Rb2Li2SrP2 (R-3m)

This crystal was built from Na2Li2SrP2 (R-3m; itself a constructed crystal) by replacing Na by Rb.

Method
We optimised the atoms and lattice with plane-wave r2SCAN in VASP, keeping the symmetry. For comparison we relaxed it with PBEsol (Quantum ESPRESSO) and the machine-learned potential MACE-MPA-0.

Computing times, on virtual CPUs of a shared Intel Xeon server
Method | k-points | One run
r2SCAN (VASP) | 6×6×6 | not given
PBEsol (Quantum ESPRESSO) | 6×6×6 | 7.9 min on 2 CPUs
revTPSS (VASP) | 6×6×6 | not given
revPBE0 (VASP) | 4×4×4 | not given
HSE06 (VASP) | 4×4×4 | not given
MACE-MPA-0 | n/a | under 1 s on 1 CPU
One run is the wall time to compute the 7-atom cell from scratch, at fixed geometry with those k-points, plus any analysis of its bands, orbitals and charges, which differs between methods.

An atom moved by 1.4 Å as the cell relaxed, so its bonds may not be those that it was built with. The cell's proportions changed by 50% as it relaxed. The formation energy's elemental references include orthorhombic P.

Structure
The crystal is trigonal (R-3m). Its primitive cell in extended XYZ format, in Å:
7
Lattice="4.5271 0 0 -2.2636 -3.9206 0 0 2.6137 -13.3639" pbc="T T T"
Li 2.264 1.307 -11.565
Li 0 -2.614 -1.798
Rb 2.264 -1.307 -9.317
Rb 0 0 -4.047
P 2.264 -1.307 -1.857
P 0 0 -11.507
Sr 0 0 0

Properties
Property | Method and value
Formation energy (eV/atom) | r2SCAN gives −0.711, PBEsol gives −0.601, MACE-MPA-0 gives −0.588
Volume per atom (Å³) | r2SCAN gives 33.89, PBEsol gives 32.24, MACE-MPA-0 gives 32.50
Bulk modulus (GPa) | PBEsol gives 7, MACE-MPA-0 gives 21
Shear modulus (GPa) | PBEsol gives 5, MACE-MPA-0 gives 8
Highest TO phonon at Γ (cm⁻¹) | PBEsol gives 357, MACE-MPA-0 gives 315

It has no band gap in r2SCAN. r2SCAN-L in the program VASP has no result, as it failed a test of convergence.

Stability
At 0 K, PBEsol finds no imaginary vibration at the zone centre.